Relaxed structures from a DFT study of the fcc Ir(111) / Mo-terminated A15 Mo3Al(001) junction

They can include metastable forms and reference structures, such as a clean host or a free molecule. Learned potentials proposed many of the starting structures, and made any amorphous part.

One of the parted halves (16 Al and 48 Mo atoms), relaxed in r2SCAN with the first 28 atoms held:
64
Lattice="9.8476 0 0 0.1885 9.8439 0 0 0 32" pbc="T T F"
Mo 0.769 0.06 22.475
Mo 5.692 0.06 22.475
Mo 0.822 2.52 22.475
Mo 5.746 2.52 22.475
Al 3.304 3.751 22.475
Al 8.228 3.751 22.475
Mo 0.863 4.982 22.475
Mo 5.787 4.982 22.475
Mo 0.917 7.442 22.475
Mo 5.84 7.442 22.475
Al 3.399 8.673 22.475
Al 8.322 8.673 22.475
Mo 3.257 1.29 23.715
Mo 8.181 1.29 23.715
Mo 3.352 6.212 23.715
Mo 8.275 6.212 23.715
Al 0.795 1.29 24.955
Al 5.719 1.29 24.955
Mo 2.074 3.747 24.955
Mo 6.998 3.747 24.955
Mo 4.535 3.754 24.955
Mo 9.459 3.754 24.955
Al 0.89 6.212 24.955
Al 5.813 6.212 24.955
Mo 2.168 8.669 24.955
Mo 4.629 8.676 24.955
Mo 7.092 8.669 24.955
Mo 9.553 8.676 24.955
Mo 3.231 1.292 16.453
Mo 8.204 1.291 16.453
Mo 3.375 6.213 16.453
Mo 8.249 6.216 16.453
Al 3.304 3.753 17.402
Al 8.228 3.753 17.401
Al 3.398 8.674 17.401
Al 8.322 8.675 17.401
Mo 0.757 0.064 17.587
Mo 5.68 0.065 17.59
Mo 0.832 2.519 17.587
Mo 5.757 2.519 17.59
Mo 0.851 4.987 17.59
Mo 5.775 4.986 17.587
Mo 0.927 7.44 17.59
Mo 5.852 7.441 17.588
Mo 3.257 1.291 18.763
Mo 8.181 1.291 18.763
Mo 3.351 6.213 18.763
Mo 8.275 6.213 18.763
Al 0.795 1.291 20.022
Al 5.719 1.291 20.023
Mo 2.079 3.749 19.979
Mo 7.003 3.75 19.978
Mo 4.529 3.754 19.978
Mo 9.453 3.754 19.978
Al 0.889 6.213 20.023
Al 5.813 6.213 20.022
Mo 2.173 8.671 19.978
Mo 4.624 8.676 19.978
Mo 7.097 8.671 19.978
Mo 9.547 8.676 19.978
Mo 3.258 1.29 21.286
Mo 8.18 1.29 21.286
Mo 3.351 6.212 21.286
Mo 8.276 6.212 21.286
